Relaxed surfaces of ZnMg6B30Hf11Cd3Cs (P31m)

Miller indices refer to the conventional cell with roughly a = 5.4 Å, c = 27.1 Å. A slab's termination, or an adsorbate's site, needn't be the most stable one. Unless it was free, the lattice is the bulk crystal's, which may come from another functional.

A (10-11) slab (150 B, 15 Cd, 5 Cs, 55 Hf, 30 Mg and 5 Zn atoms), relaxed in r2SCAN with the first 58 atoms held:
260
Lattice="5.4 0 0 2.7 27.5637 0 0 0 39.182" pbc="T T F"
Hf 5.4 11.721 17.111
B 0.902 2.852 17.166
B 4.498 2.853 17.166
B 1.801 13.439 17.408
B 3.599 13.436 17.407
Hf 2.7 4.585 17.464
Mg 5.4 15.135 17.698
B 0.899 6.298 17.759
B 4.501 6.299 17.759
Mg 2.7 25.076 17.828
Hf 2.7 8.027 18.057
Cd 1.775 17.647 18.088
B 4.497 26.727 18.117
B 6.303 26.727 18.117
Hf 5.4 0.855 18.404
B 4.5 9.736 18.351
B 6.3 9.734 18.35
Hf 2.7 11.449 18.646
B 1.801 2.589 18.7
B 3.599 2.588 18.7
B 4.498 13.175 18.943
B 6.302 13.172 18.942
Hf 5.4 4.306 18.998
Mg 2.7 14.892 19.238
B 1.8 6.034 19.296
B 3.6 6.034 19.296
Mg 5.4 24.811 19.364
Hf 5.4 7.753 19.591
B 3.603 26.464 19.644
B 7.197 26.464 19.644
Cd 4.549 17.375 19.666
Hf 2.7 0.59 19.94
B 1.8 9.471 19.887
B 3.6 9.47 19.886
B 0.899 2.323 20.24
B 4.501 2.324 20.24
Hf 5.4 11.192 20.183
Cs 2.7 20.86 20.266
Hf 2.7 4.041 20.534
B 1.801 12.911 20.478
B 3.599 12.908 20.477
B 0.9 5.77 20.831
B 4.5 5.77 20.831
Mg 5.4 14.606 20.771
Zn 2.7 24.613 20.912
Hf 2.7 7.489 21.127
Cd 1.775 17.104 21.244
B 4.506 26.199 21.185
B 6.294 26.199 21.185
B 4.5 9.207 21.423
B 6.3 9.205 21.423
Mg 5.4 0.325 21.476
Hf 2.7 10.927 21.719
B 1.798 2.06 21.775
B 3.602 2.059 21.774
B 4.501 12.646 22.017
B 6.299 12.643 22.016
Hf 5.4 3.792 22.073
Mg 5.417 16.052 7.805
Hf 2.7 6.275 8.268
B 1.949 15.026 8.399
B 3.476 15.038 8.387
Mg 2.695 27.133 8.432
B 0.87 7.796 8.54
B 4.531 7.797 8.54
Hf 2.701 9.588 8.731
B 1.865 0.837 8.991
B 3.526 0.835 8.991
Hf 5.397 2.544 9.144
B 4.536 11.244 9.122
B 6.271 11.245 9.123
Hf 2.709 12.882 9.269
Cd 5.65 18.464 9.312
B 1.827 4.315 9.511
B 3.571 4.315 9.511
B 4.536 14.689 9.652
B 6.278 14.68 9.652
Hf 5.4 5.897 9.769
Mg 2.695 16.552 9.984
B 1.806 7.626 10.057
B 3.595 7.626 10.057
Mg 5.386 26.502 10.15
Hf 5.401 9.299 10.295
Cs 7.136 22.496 10.297
B 0.876 0.647 10.451
B 4.515 0.648 10.451
B 1.804 11.006 10.616
B 3.602 11.004 10.616
Hf 2.697 2.297 10.703
Hf 5.403 12.7 10.875
B 0.899 3.963 11.015
B 4.499 3.963 11.016
B 1.821 14.406 11.19
B 3.585 14.412 11.193
Hf 2.7 5.665 11.347
Cd 4.067 19.575 11.34
Mg 5.391 16.092 11.455
B 0.9 7.351 11.611
B 4.501 7.351 11.611
Zn 2.69 26.305 11.648
Hf 2.701 9.054 11.904
B 1.808 0.312 11.969
B 3.584 0.313 11.968
B 4.501 10.755 12.179
B 6.303 10.754 12.179
Cd 6.906 18.629 12.183
Mg 5.398 2 12.27
Hf 2.701 12.455 12.453
B 1.796 3.687 12.575
B 3.602 3.687 12.575
B 6.299 14.148 12.731
B 4.502 14.15 12.733
Hf 5.4 5.404 12.882
Mg 2.69 15.834 13.012
B 1.8 7.102 13.162
B 3.6 7.101 13.162
Mg 5.398 25.905 13.18
Hf 5.401 8.803 13.451
B 3.599 27.551 13.495
B 7.196 27.553 13.495
B 1.8 10.506 13.731
B 3.601 10.505 13.73
Hf 2.698 1.688 13.807
Cd 4.365 18.206 13.844
Hf 5.401 12.214 14.02
B 0.899 3.403 14.103
B 4.499 3.404 14.103
B 1.807 13.912 14.295
B 3.597 13.909 14.294
Hf 2.7 5.115 14.413
Mg 5.41 15.57 14.569
B 0.9 6.833 14.697
B 4.5 6.833 14.697
Mg 2.694 25.621 14.734
Hf 2.7 8.546 14.991
B 4.498 27.271 15.027
B 6.298 27.273 15.027
Cs 5.338 21.743 15.128
Cd 7.124 18.091 15.173
Hf 5.399 1.395 15.332
B 4.501 10.256 15.275
B 6.3 10.255 15.274
B 1.8 3.126 15.638
B 3.599 3.126 15.638
Hf 2.7 11.97 15.567
B 6.301 13.677 15.85
Hf 5.4 4.84 15.934
B 4.502 13.685 15.85
Mg 2.708 15.366 16.116
B 1.801 6.568 16.232
B 3.599 6.567 16.232
Zn 5.399 25.39 16.304
Hf 5.4 8.286 16.526
B 3.593 26.993 16.568
B 7.205 26.993 16.569
B 1.801 9.998 16.816
B 3.6 9.997 16.816
Cd 4.448 18.023 16.786
Mg 2.699 1.119 16.87
Mg 2.694 14.323 22.345
B 1.802 5.498 22.364
B 3.6 5.498 22.364
Mg 5.403 24.279 22.432
Cd 4.389 17.064 22.557
Hf 5.401 7.22 22.662
B 3.605 25.954 22.71
B 7.198 25.954 22.711
Hf 2.701 0.082 23.01
B 1.802 8.93 22.959
B 3.601 8.929 22.959
B 0.901 1.797 23.312
B 4.502 1.797 23.312
Hf 5.401 10.651 23.264
Hf 2.702 3.506 23.602
B 1.8 12.367 23.578
B 3.598 12.369 23.581
B 0.903 5.224 23.904
B 4.502 5.224 23.904
Mg 5.386 14.035 23.891
Mg 2.705 24.028 23.909
Cd 6.95 16.548 24.121
Hf 2.703 6.937 24.193
B 4.497 25.706 24.226
B 6.308 25.706 24.226
B 0.903 8.65 24.497
B 4.503 8.651 24.497
Hf 2.702 27.383 24.54
Hf 2.702 10.371 24.799
Cs 5.689 20.172 24.814
B 1.803 1.539 24.859
B 3.601 1.539 24.859
Hf 5.403 3.237 25.146
B 4.499 12.089 25.131
B 6.302 12.089 25.131
B 1.804 4.954 25.445
B 3.603 4.953 25.445
Cd 4.122 16.534 25.408
Zn 5.401 23.878 25.392
Mg 2.681 13.792 25.508
Hf 5.404 6.661 25.73
B 3.594 25.428 25.746
B 7.214 25.427 25.746
B 1.805 8.357 26.029
B 3.605 8.355 26.029
Mg 5.404 27.124 26.069
Hf 5.407 10.075 26.332
B 0.905 1.267 26.412
B 4.502 1.266 26.412
Hf 2.704 2.994 26.706
B 1.807 11.775 26.674
B 3.6 11.771 26.673
Mg 2.711 23.451 26.905
B 0.904 4.678 26.995
B 4.504 4.678 26.995
Cd 6.499 16.521 27.036
Mg 5.383 13.429 27.071
Hf 2.706 6.381 27.278
B 4.515 25.16 27.253
B 6.295 25.16 27.253
B 0.907 8.081 27.576
B 4.507 8.082 27.576
Hf 2.704 26.83 27.614
Hf 2.712 9.748 27.852
B 1.813 0.986 27.952
B 3.594 0.986 27.952
B 4.501 11.441 28.225
B 6.315 11.433 28.219
Cd 3.635 15.743 28.176
Hf 5.404 2.706 28.276
Mg 5.417 23.085 28.255
B 1.809 4.412 28.554
B 3.601 4.412 28.554
Mg 2.703 13.028 28.732
B 3.599 24.805 28.773
B 7.213 24.806 28.774
Hf 5.406 6.111 28.883
B 1.818 7.777 29.13
B 3.597 7.779 29.13
Hf 5.405 26.435 29.16
Hf 5.411 9.487 29.443
Cs 2.951 19.55 29.42
B 0.888 0.706 29.512
B 4.52 0.706 29.512
Cd 6.125 15.082 29.563
B 1.856 11.011 29.705
B 3.574 11.04 29.716
Hf 2.704 2.475 29.873
B 0.865 4.157 30.034
B 4.546 4.158 30.033
B 4.589 24.275 30.126
B 6.224 24.281 30.129
Hf 2.706 5.809 30.436
Mg 5.454 12.383 30.398
B 0.882 7.583 30.64
B 4.537 7.584 30.642
Zn 2.706 23.577 30.677
Mg 2.703 26.335 30.72
B 1.931 0.416 30.795
B 3.476 0.416 30.795
Hf 2.71 9.111 30.937

A (20-21) slab (150 B, 15 Cd, 5 Cs, 55 Hf, 30 Mg and 5 Zn atoms), relaxed in r2SCAN with the first 104 atoms held:
260
Lattice="5.4 0 0 2.7 54.529 0 0 0 28.9149" pbc="T T F"
Hf 2.7 10.121 12.188
B 1.797 28.626 12.212
B 3.603 28.626 12.212
B 0.9 11.846 12.337
B 4.5 11.848 12.337
Cd 4.475 46.899 12.268
Hf 5.4 30.335 12.364
Hf 2.7 13.58 12.486
B 1.801 32.087 12.516
B 3.599 32.087 12.516
B 0.902 15.322 12.636
B 4.498 15.325 12.636
Hf 5.4 33.823 12.664
Mg 2.7 17.06 12.786
B 1.8 35.571 12.814
B 3.6 35.571 12.814
Mg 2.7 54.153 12.849
B 1.797 1.294 12.998
B 3.603 1.294 12.998
Cd 4.549 19.571 13.002
Hf 5.4 37.309 12.964
Hf 5.4 3.003 13.14
B 3.6 39.044 13.114
B 7.2 39.045 13.114
B 1.801 4.756 13.289
B 3.599 4.756 13.289
Cs 2.7 23.095 13.305
Hf 5.4 40.785 13.263
Hf 5.4 6.492 13.441
B 3.599 42.519 13.414
B 7.201 42.522 13.414
B 1.8 8.24 13.592
B 3.6 8.239 13.592
Zn 2.7 26.889 13.632
Mg 5.4 44.236 13.56
Hf 5.4 9.977 13.741
Cd 7.175 46.773 13.736
B 4.506 28.492 13.77
B 6.294 28.492 13.77
B 1.8 11.714 13.89
B 3.6 11.713 13.89
Mg 2.7 30.2 13.917
Hf 5.4 13.454 14.04
B 4.498 31.954 14.068
B 6.302 31.953 14.068
B 1.801 15.191 14.188
B 3.599 15.188 14.188
Hf 2.7 33.705 14.218
Mg 5.4 16.905 14.337
B 4.501 35.437 14.368
B 6.299 35.437 14.367
Mg 5.4 54.019 14.402
B 0.903 1.161 14.541
B 4.497 1.161 14.541
Hf 2.7 37.185 14.518
Cd 1.775 19.434 14.597
Hf 2.7 2.87 14.693
B 4.5 38.912 14.667
B 6.3 38.91 14.666
B 0.899 4.622 14.846
B 4.501 4.622 14.846
Hf 2.7 40.644 14.816
Hf 2.7 6.358 14.994
B 4.498 42.389 14.966
B 6.302 42.386 14.966
B 0.9 8.106 15.143
B 4.5 8.106 15.143
Mg 2.7 44.124 15.115
Mg 5.4 26.688 15.179
Hf 2.7 9.844 15.294
B 1.797 28.358 15.328
B 3.603 28.358 15.328
Cd 4.549 46.635 15.331
B 0.9 11.579 15.443
B 4.5 11.58 15.443
Hf 5.4 30.067 15.47
Hf 2.7 13.32 15.593
B 1.801 31.82 15.619
B 3.599 31.82 15.619
Cs 2.7 50.159 15.635
B 0.899 15.054 15.744
B 4.501 15.057 15.744
Hf 5.4 33.556 15.77
Mg 2.7 16.771 15.89
B 1.8 35.304 15.921
B 3.6 35.303 15.921
Zn 2.7 53.953 15.961
B 1.806 1.027 16.099
B 3.594 1.027 16.099
Cd 4.475 19.308 16.066
Hf 5.4 37.041 16.07
Mg 5.4 2.735 16.246
B 3.6 38.777 16.219
B 7.2 38.778 16.22
B 1.798 4.489 16.397
B 3.602 4.488 16.397
Hf 5.4 40.518 16.369
Hf 5.4 6.24 16.548
B 3.599 42.252 16.517
B 7.201 42.255 16.517
B 1.801 7.972 16.697
B 3.599 7.972 16.697
Mg 2.7 26.554 16.732
Mg 5.4 43.969 16.667
Mg 2.698 0.441 7.982
Hf 2.699 3.532 8.427
B 0.817 1.682 8.461
B 4.58 1.683 8.461
Zn 5.4 28.169 8.487
Cs 1.681 22.495 8.628
B 0.86 5.169 8.679
B 4.539 5.169 8.678
Hf 2.699 6.96 8.701
B 0.867 8.664 8.948
B 4.533 8.665 8.948
Hf 2.699 10.384 8.986
Mg 5.4 30.853 9.096
B 1.889 28.656 9.225
B 3.512 28.657 9.225
B 0.869 12.113 9.255
B 4.532 12.113 9.256
Hf 2.702 13.793 9.301
Mg 2.704 17.015 9.374
B 1.878 32.384 9.505
B 3.522 32.384 9.505
Hf 5.401 34.194 9.485
B 0.819 15.575 9.625
B 4.582 15.576 9.626
B 1.834 35.85 9.736
B 3.567 35.85 9.735
Hf 5.4 37.584 9.774
Mg 8.094 54.435 9.805
B 1.824 1.697 9.897
B 3.573 1.696 9.897
Hf 5.399 3.338 10.031
B 3.569 39.315 10.033
B 7.233 39.314 10.034
Cd 4.429 19.986 10.125
Hf 5.401 40.988 10.078
Mg 5.412 44.204 10.11
B 1.813 5.093 10.169
B 3.587 5.093 10.169
Hf 5.4 6.799 10.292
B 1.809 8.524 10.439
B 3.591 8.524 10.439
B 3.524 42.785 10.401
B 7.29 42.788 10.409
Hf 5.4 10.252 10.583
Cs 4.983 50.502 10.624
Mg 2.7 26.967 10.665
B 4.512 28.725 10.669
B 6.288 28.726 10.67
Hf 2.7 30.472 10.749
B 1.809 11.975 10.751
B 3.593 11.973 10.751
Cd 7.126 47.012 10.782
Hf 5.401 13.688 10.906
B 4.51 32.254 10.943
B 6.29 32.254 10.943
B 1.815 15.397 11.06
B 3.585 15.391 11.06
Mg 5.384 17.173 11.133
Hf 2.7 34.004 11.076
B 4.509 35.722 11.235
B 6.292 35.722 11.235
Cd 1.802 19.562 11.313
Zn 5.397 54.422 11.259
B 0.891 1.483 11.447
B 4.507 1.482 11.448
Hf 2.7 37.457 11.365
B 4.51 39.174 11.529
B 6.292 39.173 11.53
Mg 2.7 3.207 11.598
B 0.899 4.928 11.741
B 4.5 4.928 11.741
Hf 2.703 40.892 11.683
B 4.518 42.6 11.839
B 6.289 42.599 11.839
Hf 2.7 6.674 11.889
Mg 2.708 44.361 11.938
B 0.903 8.383 12.022
B 4.497 8.383 12.022
Mg 5.403 26.917 12.115
Cd 7.069 46.522 16.742
Hf 5.401 9.698 16.84
B 4.512 28.236 16.892
B 6.289 28.237 16.892
B 1.796 11.422 17.003
B 3.605 11.42 17.002
Hf 5.401 13.144 17.148
Hf 2.701 29.941 17.087
B 4.511 31.723 17.2
B 6.29 31.723 17.2
B 1.804 14.88 17.31
B 3.594 14.871 17.308
Cd 1.607 20.238 17.314
Hf 2.7 33.469 17.359
Mg 5.401 53.734 17.442
Mg 5.376 16.576 17.536
B 4.509 35.181 17.502
B 6.292 35.181 17.502
B 0.874 0.974 17.663
B 4.526 0.974 17.664
Hf 2.701 36.909 17.666
Hf 2.7 2.626 17.809
B 4.511 38.626 17.799
B 6.293 38.624 17.798
Hf 2.706 40.338 17.936
B 0.886 4.384 17.969
B 4.514 4.384 17.969
Hf 2.7 6.091 18.135
B 6.291 42.046 18.098
B 4.52 42.053 18.1
B 0.892 7.82 18.286
B 4.508 7.82 18.286
B 1.88 27.967 18.344
B 3.522 27.962 18.343
Mg 2.704 43.753 18.309
Cd 4.066 46.481 18.279
Hf 2.7 9.541 18.444
B 0.893 11.26 18.583
B 4.51 11.261 18.583
Cs 4.55 23.058 18.559
B 1.879 31.615 18.639
B 3.522 31.616 18.639
Hf 2.703 12.965 18.728
Mg 5.402 30.039 18.789
B 0.887 14.65 18.883
B 4.513 14.659 18.884
Cd 3.726 19.063 18.884
Zn 5.403 27.309 18.949
Hf 5.4 33.38 18.969
B 1.835 35.052 19.001
B 3.567 35.051 19.002
B 1.882 0.724 19.075
B 3.518 0.724 19.075
Mg 2.686 16.366 19.144
Hf 5.4 36.763 19.26
B 3.57 38.502 19.298
B 7.233 38.501 19.297
Hf 5.4 2.554 19.42
B 1.84 4.206 19.449
B 3.56 4.206 19.449
Mg 2.7 53.979 19.384
Hf 5.405 40.142 19.548
B 7.289 41.937 19.547
B 3.528 41.947 19.552
Cd 6.508 45.88 19.562
Hf 5.4 5.977 19.73
Cd 0.938 18.644 19.685
B 1.833 7.696 19.779
B 3.567 7.695 19.78
Hf 5.399 9.387 20.045
B 1.833 11.126 20.08
B 3.573 11.123 20.082
Mg 5.418 43.202 20.198
Hf 5.4 12.774 20.34
B 1.88 14.549 20.341
B 3.525 14.57 20.341
Mg 5.417 15.9 20.856

A (20-21) slab (150 B, 15 Cd, 5 Cs, 55 Hf, 30 Mg and 5 Zn atoms), relaxed in r2SCAN with the first 121 atoms held:
260
Lattice="5.4 0 0 2.7 54.529 0 0 0 30.2943" pbc="T T F"
Hf 2.7 13.58 12.486
B 1.801 32.087 12.516
B 3.599 32.087 12.516
B 0.902 15.322 12.636
B 4.498 15.325 12.636
Hf 5.4 33.823 12.664
Mg 2.7 17.06 12.786
B 1.8 35.571 12.814
B 3.6 35.571 12.814
Mg 2.7 54.153 12.849
B 1.797 1.294 12.998
B 3.603 1.294 12.998
Cd 4.549 19.571 13.002
Hf 5.4 37.309 12.964
Hf 5.4 3.003 13.14
B 3.6 39.044 13.114
B 7.2 39.045 13.114
B 1.801 4.756 13.289
B 3.599 4.756 13.289
Cs 2.7 23.095 13.305
Hf 5.4 40.785 13.263
Hf 5.4 6.492 13.441
B 3.599 42.519 13.414
B 7.201 42.522 13.414
B 1.8 8.24 13.592
B 3.6 8.239 13.592
Zn 2.7 26.889 13.632
Mg 5.4 44.236 13.56
Hf 5.4 9.977 13.741
Cd 7.175 46.773 13.736
B 4.506 28.492 13.77
B 6.294 28.492 13.77
B 1.8 11.714 13.89
B 3.6 11.713 13.89
Mg 2.7 30.2 13.917
Hf 5.4 13.454 14.04
B 4.498 31.954 14.068
B 6.302 31.953 14.068
B 1.801 15.191 14.188
B 3.599 15.188 14.188
Hf 2.7 33.705 14.218
Mg 5.4 16.905 14.337
B 4.501 35.437 14.368
B 6.299 35.437 14.367
Mg 5.4 54.019 14.402
B 0.903 1.161 14.541
B 4.497 1.161 14.541
Hf 2.7 37.185 14.518
Cd 1.775 19.434 14.597
Hf 2.7 2.87 14.693
B 4.5 38.912 14.667
B 6.3 38.91 14.666
B 0.899 4.622 14.846
B 4.501 4.622 14.846
Hf 2.7 40.644 14.816
Hf 2.7 6.358 14.994
B 4.498 42.389 14.966
B 6.302 42.386 14.966
B 0.9 8.106 15.143
B 4.5 8.106 15.143
Mg 2.7 44.124 15.115
Mg 5.4 26.688 15.179
Hf 2.7 9.844 15.294
B 1.797 28.358 15.328
B 3.603 28.358 15.328
Cd 4.549 46.635 15.331
B 0.9 11.579 15.443
B 4.5 11.58 15.443
Hf 5.4 30.067 15.47
Hf 2.7 13.32 15.593
B 1.801 31.82 15.619
B 3.599 31.82 15.619
Cs 2.7 50.159 15.635
B 0.899 15.054 15.744
B 4.501 15.057 15.744
Hf 5.4 33.556 15.77
Mg 2.7 16.771 15.89
B 1.8 35.304 15.921
B 3.6 35.303 15.921
Zn 2.7 53.953 15.961
B 1.806 1.027 16.099
B 3.594 1.027 16.099
Cd 4.475 19.308 16.066
Hf 5.4 37.041 16.07
Mg 5.4 2.735 16.246
B 3.6 38.777 16.219
B 7.2 38.778 16.22
B 1.798 4.489 16.397
B 3.602 4.488 16.397
Hf 5.4 40.518 16.369
Hf 5.4 6.24 16.548
B 3.599 42.252 16.517
B 7.201 42.255 16.517
B 1.801 7.972 16.697
B 3.599 7.972 16.697
Mg 2.7 26.554 16.732
Mg 5.4 43.969 16.667
Hf 5.4 9.72 16.848
B 4.497 28.225 16.871
B 6.303 28.225 16.871
Cd 7.175 46.498 16.927
B 1.8 11.447 16.996
B 3.6 11.445 16.996
Hf 2.7 29.934 17.023
Hf 5.4 13.179 17.145
B 4.501 31.686 17.176
B 6.299 31.686 17.176
B 1.798 14.924 17.296
B 3.602 14.921 17.295
Hf 2.7 33.422 17.323
Mg 5.4 16.659 17.445
B 4.5 35.17 17.473
B 6.3 35.17 17.473
Mg 5.4 53.752 17.509
Hf 2.7 36.908 17.623
B 0.903 0.893 17.657
B 4.497 0.892 17.657
Cd 1.849 19.17 17.661
Hf 2.7 2.602 17.8
B 4.5 38.644 17.773
B 6.3 38.643 17.773
Mg 2.701 0.458 7.962
Hf 2.7 3.535 8.43
B 0.818 1.684 8.459
B 4.582 1.684 8.458
B 0.86 5.171 8.679
B 4.539 5.172 8.679
Hf 2.699 6.956 8.697
B 0.865 8.664 8.948
B 4.532 8.665 8.948
Hf 2.697 10.386 8.981
B 0.863 12.12 9.254
B 4.526 12.12 9.254
Hf 2.689 13.804 9.305
Mg 2.654 17 9.397
B 0.805 15.589 9.633
B 4.568 15.614 9.637
Mg 2.702 54.436 9.801
B 1.825 1.691 9.896
B 3.576 1.692 9.896
Hf 5.4 3.34 10.026
B 1.813 5.091 10.17
B 3.586 5.091 10.17
Hf 5.399 6.799 10.292
Mg 2.7 27.485 10.29
B 1.808 8.525 10.438
B 3.589 8.526 10.438
Hf 5.397 10.255 10.576
B 1.805 11.977 10.75
B 3.587 11.977 10.748
B 4.581 28.721 10.784
B 6.219 28.721 10.784
Hf 2.701 30.582 10.755
Hf 5.392 13.703 10.903
Cd 6.567 46.358 10.937
B 4.537 32.209 11.018
B 6.263 32.209 11.019
B 1.806 15.397 11.072
B 3.577 15.407 11.07
Hf 2.7 33.98 11.068
Cs 5.677 50.469 11.052
Mg 5.381 17.208 11.157
B 4.54 35.707 11.32
B 6.26 35.706 11.32
Zn 5.401 54.412 11.278
B 0.892 1.483 11.445
B 4.509 1.483 11.444
Hf 2.698 37.431 11.359
Cd 1.925 19.448 11.473
Mg 2.742 43.984 11.488
Mg 2.7 3.201 11.596
B 4.537 39.175 11.617
B 6.263 39.176 11.616
B 0.899 4.925 11.741
B 4.501 4.925 11.741
Hf 2.698 40.842 11.658
Hf 2.7 6.673 11.888
B 0.902 8.384 12.02
B 4.497 8.384 12.02
B 4.59 42.657 11.974
B 6.221 42.657 11.975
Mg 5.4 26.932 12.114
Hf 2.699 10.116 12.186
B 1.826 28.714 12.216
B 3.574 28.714 12.216
Cd 4.108 46.852 12.194
B 0.902 11.848 12.327
B 4.494 11.847 12.328
Hf 5.4 30.363 12.367
Hf 2.699 40.352 17.927
B 0.897 4.353 17.962
B 4.502 4.353 17.962
Hf 2.699 6.104 18.103
B 6.28 42.04 18.101
B 4.511 42.053 18.104
Cd 4.363 47.373 18.088
Cs 5.36 22.867 18.2
B 0.903 7.837 18.26
B 4.495 7.837 18.26
B 1.878 27.973 18.329
B 3.522 27.973 18.328
Mg 2.681 43.798 18.337
Hf 2.698 9.569 18.398
B 0.901 11.297 18.559
B 4.493 11.297 18.559
B 1.879 31.592 18.626
B 3.521 31.593 18.626
Hf 2.696 13.015 18.698
B 0.889 14.745 18.848
B 4.504 14.74 18.847
Mg 5.4 30.02 18.77
Zn 5.4 27.309 18.929
Hf 5.401 33.357 18.947
Mg 2.708 53.523 18.897
Mg 2.715 16.403 19.016
B 1.84 35.034 18.971
B 3.56 35.036 18.969
B 1.815 0.738 19.206
B 3.586 0.738 19.206
Cd 4.577 18.914 19.225
Hf 5.401 36.753 19.226
B 3.562 38.501 19.274
B 7.235 38.498 19.274
Hf 5.399 2.441 19.42
B 1.811 4.251 19.533
B 3.587 4.251 19.533
Hf 5.404 40.139 19.534
B 3.51 41.95 19.548
B 7.269 41.939 19.553
Hf 5.399 5.996 19.697
Cd 6.35 45.866 19.7
B 1.806 7.711 19.837
B 3.59 7.711 19.837
Hf 5.397 9.433 20.008
B 1.803 11.151 20.138
B 3.586 11.151 20.139
Hf 5.39 12.867 20.282
Mg 5.382 43.166 20.267
B 1.802 14.556 20.409
B 3.578 14.562 20.413
Cd 3.624 45.89 20.522
Cs 6.902 49.652 20.484
B 0.814 0.399 20.615
B 4.589 0.393 20.613
Mg 5.385 16.352 20.637
Cd 1.955 18.597 20.679
B 0.818 4.124 20.969
B 4.579 4.124 20.969
Mg 2.697 2.531 21.091
Zn 5.4 54.284 21.233
Hf 2.698 5.907 21.304
B 0.869 7.58 21.339
B 4.527 7.581 21.338
Hf 2.697 9.286 21.609
B 0.862 11.032 21.638
B 4.524 11.032 21.638
Hf 2.688 12.689 21.877
B 0.804 14.505 21.862
B 4.568 14.53 21.861
Mg 2.655 15.856 22.334
